Relaxed structures from a DFT study of the aqueous equilibrium [Co(C2H3O2)(H2O)5]⁺ ⇌ [Co(C2H3O2)(OH)(H2O)4] + H⁺; ligand, in any protonation state: acetate

They can include metastable forms and fragments. Learned potentials proposed many of the starting structures.

A dissolved species (2 C, 1 Co, 13 H and 7 O atoms, charge +1, quartet), relaxed in B3LYP-D4 in a continuum of water:
23
pbc="F F F"
Co 0.574 0.609 0.138
O -0.384 -1.212 0.082
C -1.354 -1.604 -0.651
C -1.886 -2.995 -0.38
O -1.875 -0.902 -1.558
H -2.635 -3.292 -1.125
H -2.342 -3.012 0.623
H -1.055 -3.717 -0.373
O 1.849 -0.041 1.73
O -0.843 1.39 1.537
O -0.558 1.332 -1.499
O 2.068 -0.202 -1.176
O 1.638 2.459 0.228
H -1.17 0.54 -1.637
H 2.375 2.487 0.86
H -1.767 1.368 1.239
H 1.734 -0.464 -2.049
H 1.966 -1.004 1.784
H 1.563 0.232 2.617
H -0.686 2.305 1.824
H -1.128 2.086 -1.281
H 2.816 0.391 -1.355
H 1.101 3.245 0.422

A dissolved species (2 C, 1 Co, 11 H and 6 O atoms, charge +1, quartet), relaxed in B3LYP-D4 in a continuum of water:
20
pbc="F F F"
Co -0.844 0.2 -0.108
O 0.933 -0.667 -0.433
C 2.094 -0.214 -0.124
C 3.261 -1.137 -0.388
O 2.288 0.923 0.375
H 4.216 -0.655 -0.148
H 3.253 -1.446 -1.445
H 3.143 -2.048 0.219
O -1.55 -0.082 -2.021
O -0.064 2.015 0.428
O -2.787 1.131 0.191
O -1.45 -1.149 1.329
H -3.53 0.513 0.285
H -1.231 -0.856 -2.514
H -2.187 -0.907 1.914
H -0.361 2.447 1.244
H -0.761 -1.533 1.896
H 0.912 1.776 0.526
H -2.502 -0.013 -2.201
H -2.834 1.702 0.975

A dissolved species (2 C, 1 Co, 9 H and 5 O atoms, charge +1, quartet), relaxed in B3LYP-D4 in a continuum of water:
17
pbc="F F F"
Co -0.422 -0.164 -0.69
O 0.894 -1.01 0.597
C 1.048 0.049 1.309
C 1.952 0.011 2.505
O 0.409 1.084 0.976
H 2.906 -0.466 2.24
H 2.125 1.019 2.903
H 1.476 -0.609 3.283
O -2.283 0.152 0.082
O 0.337 1.183 -2.023
O -0.812 -1.632 -2.081
H -1.458 -1.425 -2.777
H -0.006 1.177 -2.932
H -3.051 0.051 -0.504
H -2.43 0.965 0.594
H 0.391 2.115 -1.754
H -1.075 -2.499 -1.728

A dissolved species (2 C, 1 Co, 13 H and 7 O atoms, charge +1, quartet), relaxed in B3LYP-D4 in a continuum of water:
23
pbc="F F F"
Co -0.137 0.465 0.653
O -0.146 -0.606 -1.105
C 0.846 -1.169 -1.682
C 0.529 -2.006 -2.902
O 2.037 -1.067 -1.287
H -0.085 -1.423 -3.605
H 1.442 -2.355 -3.4
H -0.071 -2.876 -2.59
O -0.202 1.629 2.448
O 1.97 0.512 0.782
O -0.028 -1.381 1.751
O -2.278 0.335 0.675
O -0.248 2.316 -0.404
H -1.091 1.886 2.743
H 0.219 1.224 3.224
H 2.177 -0.075 -0.011
H 2.366 1.378 0.596
H -0.832 -1.925 1.714
H 0.171 -1.284 2.696
H -2.741 1.175 0.524
H -2.638 -0.278 0.013
H -0.243 3.11 0.155
H -1.017 2.416 -0.988

A dissolved species (2 C, 1 Co, 11 H and 6 O atoms, charge +1, quartet), relaxed in B3LYP-D4 in a continuum of water:
20
pbc="F F F"
Co 0.218 0.426 -0.476
O 0.423 -0.395 1.497
C -0.612 -1.111 1.312
C -1.082 -2.071 2.368
O -1.219 -1.02 0.198
H -2.169 -2.216 2.308
H -0.597 -3.044 2.185
H -0.792 -1.725 3.368
O 1.547 -1.076 -1.172
O -1.108 1.949 0.176
O 1.776 1.853 -0.631
O -0.321 0.864 -2.479
H 1.882 -1.672 -0.483
H -1.209 0.576 -2.746
H -1.972 1.63 0.485
H 2.429 1.838 0.087
H 2.331 -0.765 -1.654
H -1.302 2.651 -0.466
H 1.499 2.78 -0.711
H 0.278 0.529 -3.167

A dissolved species (2 C, 1 Co, 11 H and 6 O atoms, charge +1, quartet), relaxed in B3LYP-D4 in a continuum of water:
20
pbc="F F F"
Co 0.297 0.335 0.43
O 0.602 -0.775 -1.378
C -0.65 -0.979 -1.473
C -1.213 -1.804 -2.595
O -1.412 -0.494 -0.576
H -2.22 -1.457 -2.865
H -0.549 -1.785 -3.469
H -1.296 -2.847 -2.244
O -0.097 2.159 -0.587
O -0.551 1.107 2.207
O 0.776 -1.45 1.491
O 2.23 1.072 0.846
H -1.068 1.923 2.107
H -0.074 2.967 -0.049
H 2.871 0.42 1.173
H 0.634 -1.418 2.451
H -0.945 2.183 -1.06
H 0.055 1.27 2.949
H 0.319 -2.252 1.187
H 2.29 1.826 1.454

A dissolved species (2 C, 1 Co, 11 H and 6 O atoms, charge +1, quartet), relaxed in B3LYP-D4 in a continuum of water:
20
pbc="F F F"
Co -0.507 0.084 0.42
O 0.331 0.039 -1.558
C 1.489 -0.144 -1.065
C 2.698 -0.238 -1.951
O 1.603 -0.214 0.201
H 2.425 -0.599 -2.951
H 3.125 0.774 -2.053
H 3.463 -0.885 -1.5
O -0.433 2.206 0.287
O -0.719 0.242 2.515
O -0.682 -2.032 0.594
O -2.597 0.251 0.121
H -0.685 2.692 1.089
H 0.421 2.579 0.015
H -1.526 0.676 2.839
H -0.657 -0.593 3.006
H -1.582 -2.396 0.589
H -0.187 -2.548 -0.064
H -3.11 -0.571 0.175
H -2.87 0.676 -0.708

A dissolved species (2 C, 1 Co, 13 H and 7 O atoms, charge +1, quartet), relaxed in B3LYP-D4 in a continuum of water:
23
pbc="F F F"
Co -0.619 -0.554 -0.35
O 1.08 0.395 0.327
C 1.253 1.614 0.666
C 2.626 1.985 1.184
O 0.363 2.501 0.571
H 3.339 1.95 0.344
H 2.633 2.993 1.618
H 2.961 1.248 1.929
O -1.372 -0.9 1.626
O -1.702 1.263 -0.399
O -0.033 -0.219 -2.386
O -2.286 -1.723 -1
O 0.46 -2.401 -0.434
H -1.277 -1.809 1.952
H -0.965 -0.339 2.306
H -1.003 1.88 -0.012
H -2.457 1.287 0.209
H 0.457 -0.954 -2.788
H 0.532 0.562 -2.506
H -2.27 -1.983 -1.935
H -3.156 -1.314 -0.863
H 0.062 -3.142 0.05
H 1.374 -2.341 -0.109

A dissolved species (2 C, 1 Co, 11 H and 6 O atoms, charge +1, quartet), relaxed in B3LYP-D4 in a continuum of water:
20
pbc="F F F"
Co -0.053 -0.238 -0.573
O -0.752 0.656 1.252
C 0.405 0.518 1.764
C 0.694 1.019 3.151
O 1.317 -0.023 1.062
H -0.2 0.948 3.785
H 0.975 2.083 3.077
H 1.532 0.471 3.6
O 0.763 1.57 -1.357
O -1.71 0.01 -1.861
O -0.823 -2.088 0.126
O 1.081 -1.32 -1.986
H -2.469 -0.573 -1.699
H 1.766 -0.815 -2.454
H 0.839 2.3 -0.721
H -1.342 -2.027 0.945
H -1.535 -0.047 -2.815
H 0.299 1.941 -2.125
H -1.376 -2.586 -0.498
H 0.589 -1.798 -2.675

A dissolved species (2 C, 1 Co, 13 H and 7 O atoms, charge +1, quartet), relaxed in B3LYP-D4 in a continuum of water:
23
pbc="F F F"
Co -0.559 -0.506 -0.395
O 1.141 0.558 0.072
C 1.511 1.052 1.19
C 2.792 1.856 1.182
O 0.882 0.89 2.27
H 2.751 2.615 0.386
H 2.972 2.338 2.151
H 3.633 1.183 0.949
O -1.159 -0.578 1.633
O -1.671 1.295 -0.721
O 0 -0.587 -2.462
O -2.28 -1.637 -0.958
O 0.586 -2.312 -0.184
H -0.435 0 2.037
H -2.001 -0.133 1.814
H -1.702 1.9 0.038
H -2.596 1.173 -0.991
H 0.952 -0.473 -2.617
H -0.432 0.073 -3.028
H -2.309 -1.911 -1.89
H -3.137 -1.214 -0.786
H 0.106 -3.13 -0.395
H 0.953 -2.453 0.704

A dissolved species (2 C, 1 Co, 13 H and 7 O atoms, charge +1, quartet), relaxed in B3LYP-D4 in a continuum of water:
23
pbc="F F F"
Co -0.323 0.467 0.657
O -0.084 -0.772 -0.965
C 0.988 -1.098 -1.58
C 0.852 -2.144 -2.665
O 2.114 -0.588 -1.34
H 0.246 -1.727 -3.486
H 0.314 -3.02 -2.275
H 1.832 -2.447 -3.056
O 1.654 1.257 0.436
O 0.496 -0.994 1.987
O -1.126 2.007 -0.592
O -0.709 1.664 2.381
O -2.316 -0.263 0.939
H 1.981 0.617 -0.272
H 1.66 2.134 0.022
H 1.448 -1.152 1.878
H 0.374 -0.801 2.931
H -0.917 1.892 -1.534
H -2.091 2.107 -0.552
H -1.395 2.345 2.289
H 0.067 2.123 2.74
H -2.591 -0.908 0.266
H -2.478 -0.699 1.791

A dissolved species with 12 outer waters (2 C, 1 Co, 37 H and 19 O atoms, charge +1, quartet), relaxed in B3LYP-D4 in a continuum of water:
59
pbc="F F F"
Co -0.602 -0.876 0.408
O -0.762 -2.058 -1.314
C 0.099 -2.869 -1.812
C -0.332 -3.626 -3.047
O 1.245 -3.041 -1.332
H -0.525 -2.906 -3.858
H 0.434 -4.342 -3.369
H -1.278 -4.153 -2.848
O -0.51 0.379 2.161
O 1.507 -1.185 0.518
O -0.88 -2.598 1.63
O -2.774 -0.54 0.267
O -0.38 0.872 -0.702
H -1.333 0.915 2.212
H -0.436 -0.165 2.981
H 1.585 -1.921 -0.157
H 1.999 -0.402 0.152
H -1.833 -2.861 1.638
H -0.646 -2.392 2.563
H -2.939 0.366 0.617
H -3.026 -0.538 -0.684
H -0.535 1.758 -0.305
H -0.676 0.926 -1.64
O 2.529 -1.718 3.011
H 2.221 -1.529 2.09
H 3.133 -0.992 3.229
O -1.07 0.943 -3.343
H -1.495 1.773 -3.605
H -1.807 0.297 -3.226
O -0.686 3.418 0.37
H -0.355 3.839 -0.463
H 0.109 3.264 0.926
O 5.48 1.007 -0.204
H 5.884 1.829 0.117
H 5.802 0.325 0.407
O 1.429 2.303 1.786
H 1.869 2.575 2.604
H 0.807 1.577 2.037
O -2.693 1.911 1.516
H -3.352 2.404 2.026
H -2.124 2.58 1.07
O 1.742 2.09 -2.75
H 0.997 1.52 -3.008
H 2.08 1.705 -1.906
O -2.861 -0.943 -2.475
H -3.483 -1.512 -2.954
H -2.116 -1.529 -2.171
O 2.72 1.086 -0.34
H 2.374 1.613 0.417
H 3.702 1.086 -0.253
O 0.291 4.315 -2.019
H 0.88 5.084 -1.994
H 0.865 3.556 -2.296
O -3.582 -2.932 1.363
H -3.513 -2.013 1.015
H -4.114 -2.861 2.17
O 0.03 -1.527 4.004
H -0.095 -1.681 4.952
H 1.002 -1.607 3.818

A dissolved species (2 C, 1 Co, 10 H and 6 O atoms, quartet), relaxed in B3LYP-D4 in a continuum of water:
19
pbc="F F F"
Co -0.472 0.217 -0.677
O 0.067 -0.388 1.342
C 1.296 -0.135 1.128
C 2.322 -0.397 2.198
O 1.645 0.309 -0.008
H 3.201 0.248 2.068
H 1.889 -0.26 3.198
H 2.649 -1.446 2.11
O 0.028 -1.775 -1.437
O -1.134 2.071 0.326
O -0.483 1.162 -2.372
O -2.506 -0.489 -0.545
H -0.3 -1.948 -2.334
H -1.548 1.924 1.192
H -2.918 -0.723 -1.392
H 0.18 0.819 -2.987
H -3.112 0.149 -0.135
H -1.79 2.57 -0.187
H 0.988 -1.91 -1.489

A dissolved species (2 C, 1 Co, 12 H and 7 O atoms, quartet), relaxed in B3LYP-D4 in a continuum of water:
22
pbc="F F F"
Co 0.937 -0.227 0.547
O -0.658 0.161 -0.754
C -1.646 0.957 -0.635
C -2.699 0.899 -1.722
O -1.78 1.775 0.316
H -3.083 -0.13 -1.807
H -3.528 1.589 -1.522
H -2.234 1.153 -2.688
O 1.363 -1.835 -0.924
O -0.54 -1.389 1.748
O 2.37 -0.804 1.738
O 0.384 1.503 1.761
O 2.163 1.062 -0.75
H 1.555 -2.693 -0.514
H 0.589 -1.994 -1.489
H -1.312 -1.654 1.223
H -0.169 -2.22 2.085
H 3.169 -1.053 1.251
H -0.497 1.705 1.319
H 0.169 1.234 2.667
H 2.472 0.592 -1.54
H 2.973 1.369 -0.31

A dissolved species (2 C, 1 Co, 8 H and 5 O atoms, quartet), relaxed in B3LYP-D4 in a continuum of water:
16
pbc="F F F"
Co -0.67 0.8 -0.443
O 0.922 0.803 0.87
C 1.106 -0.467 0.878
C 2.183 -1.048 1.752
O 0.358 -1.194 0.172
H 2.428 -2.074 1.447
H 3.081 -0.415 1.73
H 1.813 -1.067 2.79
O -2.378 -0.098 0.387
O -0.099 0.213 -2.369
O -1.496 2.501 -0.741
H -2.42 -1.067 0.338
H -3.227 0.222 0.039
H -0.671 0.515 -3.094
H 0.024 -0.741 -2.506
H -0.951 3.118 -1.25

A dissolved species (2 C, 1 Co, 10 H and 6 O atoms, quartet), relaxed in B3LYP-D4 in a continuum of water:
19
pbc="F F F"
Co -1.019 0.516 0.151
O 0.674 -0.462 -0.396
C 1.882 -0.209 -0.047
C 2.953 -1.063 -0.689
O 2.203 0.688 0.773
H 3.946 -0.837 -0.282
H 2.951 -0.881 -1.775
H 2.718 -2.128 -0.536
O -1.966 -1.098 -1.124
O -0.033 1.79 1.556
O -1.896 1.893 -0.837
O -1.957 -0.553 1.673
H -2.473 1.583 -1.549
H -1.256 -1.519 -1.636
H -2.288 -0.054 2.437
H 0.91 1.506 1.349
H -2.675 -1.149 1.404
H -0.094 2.728 1.318
H -2.58 -0.752 -1.79

A dissolved species with 12 outer waters (2 C, 1 Co, 36 H and 19 O atoms, quartet), relaxed in B3LYP-D4 in a continuum of water:
58
pbc="F F F"
Co -0.39 -0.048 0.579
O -1.826 0.359 -0.933
C -2.421 1.463 -1.192
C -3.157 1.554 -2.511
O -2.445 2.441 -0.403
H -4.123 1.033 -2.406
H -3.352 2.599 -2.783
H -2.594 1.05 -3.308
O 0.355 -1.621 -0.722
O -1.875 -1.447 1.382
O 0.939 -0.499 2.063
O -1.163 1.624 1.732
O 0.968 1.391 -0.33
H 1.25 -1.928 -0.421
H -0.237 -2.408 -0.68
H -1.858 -2.295 0.886
H -1.621 -1.654 2.306
H 1.459 -1.275 1.809
H -1.759 2.028 1.038
H -1.711 1.381 2.519
H 1.875 1.011 -0.454
H 1.085 2.141 0.305
O -1.545 -1.699 -4.61
H -0.713 -1.344 -4.196
H -1.289 -2.543 -5.01
O 4.783 1.389 1.498
H 5.018 2.325 1.402
H 4.001 1.379 2.112
O 2.842 -2.186 0.157
H 3.343 -2.861 -0.326
H 3.199 -1.317 -0.154
O 0.639 -0.709 -3.342
H 0.543 0.268 -3.272
H 0.538 -1.033 -2.417
O -2.412 0.826 4.027
H -3.313 0.495 3.895
H -1.85 0.016 4.107
O 2.542 1.282 2.99
H 2.584 1.184 3.952
H 1.911 0.547 2.645
O 0.342 2.038 -2.923
H 0.553 1.919 -1.965
H 1.071 2.57 -3.275
O -0.72 -1.3 3.889
H -0.331 -1.904 4.537
H 0.023 -1.005 3.26
O -2.908 -1.847 -2.199
H -2.529 -1.045 -1.764
H -2.481 -1.861 -3.088
O 3.472 0.351 -0.607
H 4.031 0.776 0.1
H 3.923 0.52 -1.448
O 1.063 3.234 1.723
H 1.669 2.673 2.262
H 0.186 2.816 1.883
O -1.652 -3.449 -0.494
H -1.737 -4.404 -0.621
H -2.194 -3.001 -1.203

A dissolved species with 12 outer waters (2 C, 1 Co, 32 H and 17 O atoms, quartet), relaxed in B3LYP-D4 in a continuum of water:
52
pbc="F F F"
Co -0.802 -0.55 -0.204
O -0.156 -0.903 1.65
C 0.354 -2.065 1.893
C 0.823 -2.312 3.307
O 0.459 -2.949 1.018
H 1.239 -3.321 3.413
H 1.586 -1.565 3.574
H -0.018 -2.18 4.004
O -2.251 -1.905 -0.694
O 0.737 -0.585 -1.528
O -1.696 1.178 -0.311
H -2.05 -2.444 -1.509
H -3.083 -1.394 -0.846
H 0.529 -0.155 -2.405
H 0.999 -1.523 -1.719
H -1.626 1.585 -1.196
O 1.066 -3.237 -1.641
H 1.886 -3.763 -1.794
H 0.895 -3.232 -0.672
O -1.056 3.383 3.29
H -2.021 3.466 3.266
H -0.88 2.433 3.524
O 0.175 0.657 -3.823
H -0.387 0.125 -4.407
H -0.398 1.411 -3.528
O 0.004 2.875 0.787
H -0.376 3.169 1.647
H -0.664 2.216 0.419
O -0.338 0.83 3.831
H -0.352 0.245 3.039
H 0.624 0.975 3.988
O 0.09 4.5 -1.375
H 1.015 4.577 -1.654
H 0.115 3.976 -0.53
O -4.136 0.072 -0.653
H -3.303 0.606 -0.507
H -4.51 0.405 -1.483
O 2.413 1.235 3.946
H 2.669 2.081 4.343
H 2.458 1.386 2.967
O 2.32 1.533 1.236
H 1.481 2.035 1.055
H 3.024 2.064 0.836
O 3.356 -4.699 -2.096
H 3.216 -5.414 -2.738
H 4.065 -4.161 -2.483
O -1.423 -3.417 -2.741
H -0.477 -3.426 -2.45
H -1.42 -2.968 -3.6
O -1.331 2.662 -2.789
H -2.027 3.098 -3.302
H -0.812 3.39 -2.355
